Relaxed surfaces of CoCu12 (Im-3)

Miller indices refer to the conventional cell with roughly a = 6.7 Å. A slab's termination, or an adsorbate's site, needn't be the most stable one. Unless it was free, the lattice is the bulk crystal's, which may come from another functional.

A (110) slab (6 Co and 72 Cu atoms), relaxed in PBEsol:
78
Lattice="6.7091 0 0 0 9.488 0 0 0 28.3292" pbc="T T F"
Cu 0 4.175 7.154
Cu 3.355 8.919 7.154
Cu 2.11 1.483 7.982
Cu 4.599 1.483 7.982
Cu 1.245 6.227 7.982
Cu 5.464 6.227 7.982
Cu 2.104 3.887 8.504
Cu 4.605 3.887 8.504
Cu 1.25 8.631 8.504
Cu 5.459 8.631 8.504
Cu 0 2.382 8.814
Cu 3.355 7.126 8.814
Co 0 4.742 9.386
Co 3.355 9.486 9.386
Cu 3.355 2.372 10.005
Cu 0 7.116 10.005
Cu 1.252 0.849 10.288
Cu 5.457 0.849 10.288
Cu 2.103 5.593 10.288
Cu 4.606 5.593 10.288
Cu 1.224 3.262 10.899
Cu 5.485 3.262 10.899
Cu 2.131 8.006 10.899
Cu 4.578 8.006 10.899
Cu 3.355 0.628 11.742
Cu 0 5.373 11.742
Cu 3.355 4.116 11.823
Cu 0 8.86 11.823
Cu 1.228 1.485 12.68
Cu 5.482 1.485 12.68
Cu 2.127 6.229 12.68
Cu 4.582 6.229 12.68
Cu 1.255 3.883 13.294
Cu 5.454 3.883 13.294
Cu 2.099 8.627 13.294
Cu 4.61 8.627 13.294
Cu 3.355 2.387 13.555
Cu 0 7.131 13.555
Co 0 0 14.165
Co 3.355 4.744 14.165
Cu 0 2.357 14.774
Cu 3.355 7.101 14.774
Cu 2.099 0.861 15.035
Cu 4.61 0.861 15.035
Cu 1.255 5.605 15.035
Cu 5.454 5.605 15.035
Cu 2.127 3.259 15.649
Cu 4.582 3.259 15.649
Cu 1.228 8.003 15.649
Cu 5.482 8.003 15.649
Cu 0 0.628 16.506
Cu 3.355 5.372 16.506
Cu 0 4.116 16.587
Cu 3.355 8.86 16.587
Cu 2.131 1.482 17.43
Cu 4.578 1.482 17.43
Cu 1.224 6.226 17.43
Cu 5.485 6.226 17.43
Cu 2.103 3.895 18.041
Cu 4.606 3.895 18.041
Cu 1.252 8.639 18.041
Cu 5.457 8.639 18.041
Cu 0 2.372 18.324
Cu 3.355 7.116 18.324
Co 3.355 0.002 18.943
Co 0 4.746 18.943
Cu 3.355 2.362 19.515
Cu 0 7.106 19.515
Cu 1.25 0.857 19.826
Cu 5.459 0.857 19.826
Cu 2.104 5.601 19.826
Cu 4.605 5.601 19.826
Cu 1.245 3.261 20.347
Cu 5.464 3.261 20.347
Cu 2.11 8.005 20.347
Cu 4.599 8.005 20.347
Cu 3.355 0.569 21.175
Cu 0 5.314 21.175

A (110) slab (6 Co and 72 Cu atoms), relaxed in PBEsol with the first 26 atoms held:
78
Lattice="6.7091 0 0 0 9.488 0 0 0 27.5034" pbc="T T F"
Cu 1.228 1.482 11.814
Cu 5.481 1.482 11.814
Cu 2.126 6.226 11.814
Cu 4.583 6.226 11.814
Cu 1.259 3.875 12.427
Cu 5.45 3.875 12.427
Cu 2.096 8.619 12.427
Cu 4.613 8.619 12.427
Cu 3.355 2.393 12.683
Cu 0 7.137 12.683
Co 0 0 13.296
Co 3.355 4.744 13.296
Cu 0 2.351 13.909
Cu 3.355 7.095 13.909
Cu 2.096 0.869 14.165
Cu 4.613 0.869 14.165
Cu 1.259 5.613 14.165
Cu 5.45 5.613 14.165
Cu 2.126 3.262 14.778
Cu 4.583 3.262 14.778
Cu 1.228 8.006 14.778
Cu 5.481 8.006 14.778
Cu 0 0.613 15.647
Cu 3.355 5.357 15.647
Cu 0 4.131 15.689
Cu 3.355 8.875 15.689
Cu 2.11 1.498 7.187
Cu 4.599 1.498 7.187
Cu 1.244 6.242 7.187
Cu 5.465 6.242 7.187
Cu 2.104 3.894 7.682
Cu 4.605 3.894 7.682
Cu 1.25 8.638 7.682
Cu 5.459 8.638 7.682
Cu 0 2.426 7.939
Cu 3.355 7.17 7.939
Co 0 4.731 8.507
Co 3.355 9.475 8.507
Cu 3.355 2.363 9.164
Cu 0 7.107 9.164
Cu 1.25 0.863 9.425
Cu 5.459 0.863 9.425
Cu 2.104 5.607 9.425
Cu 4.605 5.607 9.425
Cu 1.225 3.269 10.031
Cu 5.484 3.269 10.031
Cu 2.129 8.013 10.031
Cu 4.58 8.013 10.031
Cu 3.355 0.616 10.883
Cu 0 5.36 10.883
Cu 3.355 4.125 10.954
Cu 0 8.869 10.954
Cu 2.127 1.484 16.561
Cu 4.582 1.484 16.561
Cu 1.228 6.228 16.561
Cu 5.481 6.228 16.561
Cu 2.094 3.893 17.163
Cu 4.615 3.893 17.163
Cu 1.26 8.637 17.163
Cu 5.449 8.637 17.163
Cu 0 2.384 17.448
Cu 3.355 7.128 17.448
Co 0 4.74 18.056
Co 3.355 9.484 18.056
Cu 3.355 2.341 18.63
Cu 0 7.085 18.63
Cu 1.265 0.892 18.957
Cu 5.444 0.892 18.957
Cu 2.09 5.636 18.957
Cu 4.619 5.636 18.957
Cu 1.233 3.273 19.508
Cu 5.476 3.273 19.508
Cu 2.122 8.017 19.508
Cu 4.587 8.017 19.508
Cu 3.355 0.596 20.318
Cu 3.355 4.079 20.281
Cu 0 5.34 20.318
Cu 0 8.823 20.281

A (100) slab (4 Co and 48 Cu atoms, net moment 0.4 μB), relaxed in PBEsol with the first 17 atoms held:
52
Lattice="6.7091 0 0 0 6.7091 0 0 0 26.3296" pbc="T T F"
Cu 0 2.096 11.653
Cu 2.126 3.355 11.683
Cu 4.583 3.355 11.683
Cu 0 4.613 11.653
Cu 1.228 0 12.52
Cu 5.481 0 12.52
Cu 3.355 1.259 12.551
Cu 3.355 5.45 12.551
Cu 1.259 2.126 13.779
Cu 5.45 2.126 13.779
Co 3.355 3.355 13.779
Cu 1.259 4.583 13.779
Cu 5.45 4.583 13.779
Cu 1.228 0 15.038
Cu 5.481 0 15.038
Cu 3.355 1.259 15.008
Cu 3.355 5.45 15.008
Co 3.355 3.355 7.074
Cu 1.247 2.142 7.17
Cu 5.462 2.142 7.17
Cu 1.247 4.567 7.17
Cu 5.462 4.567 7.17
Cu 3.355 1.252 8.212
Cu 3.355 5.457 8.212
Cu 1.231 0 8.33
Cu 5.478 0 8.33
Cu 0 2.095 9.238
Cu 2.146 3.355 9.175
Cu 4.563 3.355 9.175
Cu 0 4.614 9.238
Co 0 0 10.427
Cu 2.11 1.225 10.412
Cu 4.599 1.225 10.412
Cu 2.11 5.484 10.412
Cu 4.599 5.484 10.412
Cu 0 2.095 15.904
Cu 2.126 3.355 15.863
Cu 4.583 3.355 15.863
Cu 0 4.614 15.904
Co 0 0 17.138
Cu 2.081 1.249 17.12
Cu 4.628 1.249 17.12
Cu 2.081 5.46 17.12
Cu 4.628 5.46 17.12
Cu 0 2.093 18.389
Cu 2.137 3.355 18.403
Cu 4.572 3.355 18.403
Cu 0 4.616 18.389
Cu 1.267 0 19.138
Cu 5.442 0 19.138
Cu 3.355 1.27 19.18
Cu 3.355 5.439 19.18

A (111) slab (6 Co and 72 Cu atoms), relaxed in PBEsol with the first 26 atoms held:
78
Lattice="9.488 0 0 4.744 8.2169 0 0 0 24.8252" pbc="T T F"
Cu 8.619 3.265 10.943
Cu 11.839 5.832 10.943
Cu 8.006 7.337 10.943
Cu 4.131 1.382 11.427
Cu 6.226 2.886 11.427
Cu 3.875 3.949 11.427
Co 9.488 5.478 11.444
Cu 10.101 1.357 11.462
Cu 5.613 7.007 11.462
Cu 12.75 8.069 11.462
Cu 10.97 3.619 11.945
Cu 7.137 5.124 11.945
Cu 10.357 7.691 11.945
Cu 2.351 0.354 12.88
Cu 8.006 1.859 12.88
Cu 3.875 6.004 12.88
Co 0 0 13.381
Cu 5.613 1.529 13.398
Cu 3.262 2.592 13.398
Cu 5.357 4.096 13.398
Cu 8.875 4.121 13.363
Cu 10.97 5.625 13.363
Cu 8.619 6.688 13.363
Cu 10.357 2.213 13.882
Cu 6.226 6.358 13.882
Cu 11.881 7.863 13.882
Cu 2.349 0.351 7.197
Cu 8.009 1.858 7.197
Cu 3.874 6.007 7.197
Co 0 0 7.537
Cu 5.61 1.549 7.612
Cu 3.28 2.584 7.612
Cu 5.342 4.084 7.612
Cu 8.799 4.188 7.579
Cu 10.949 5.526 7.579
Cu 8.715 6.719 7.579
Cu 10.355 2.271 7.946
Cu 6.277 6.331 7.946
Cu 11.832 7.832 7.946
Cu 3.901 0.521 9.024
Cu 7.087 3.118 9.024
Cu 3.244 4.578 9.024
Cu 1.469 0.111 9.476
Cu 8.658 1.217 9.476
Co 4.744 2.739 9.502
Cu 10.331 4.237 9.516
Cu 7.992 5.369 9.516
Cu 10.142 6.828 9.516
Cu 4.105 6.89 9.476
Cu 6.255 0.873 9.989
Cu 2.372 2.363 9.989
Cu 5.604 4.981 9.989
Cu 3.884 0.497 14.835
Cu 7.115 3.115 14.835
Cu 3.233 4.605 14.835
Cu 1.496 0.109 15.309
Cu 8.645 1.241 15.309
Co 4.744 2.739 15.324
Cu 10.318 4.261 15.349
Cu 8.019 5.367 15.349
Cu 10.126 6.805 15.349
Cu 4.09 6.866 15.309
Cu 6.244 0.9 15.802
Cu 2.401 2.36 15.802
Cu 5.587 4.957 15.802
Cu 8.621 3.208 16.879
Cu 11.888 5.862 16.879
Cu 7.956 7.364 16.879
Cu 10.176 1.29 17.246
Cu 4.146 1.394 17.213
Cu 6.208 2.894 17.213
Cu 3.878 3.929 17.213
Cu 5.517 6.976 17.246
Cu 12.771 8.168 17.246
Co 9.488 5.478 17.288
Cu 10.966 3.62 17.628
Cu 7.14 5.127 17.628
Cu 10.358 7.687 17.628
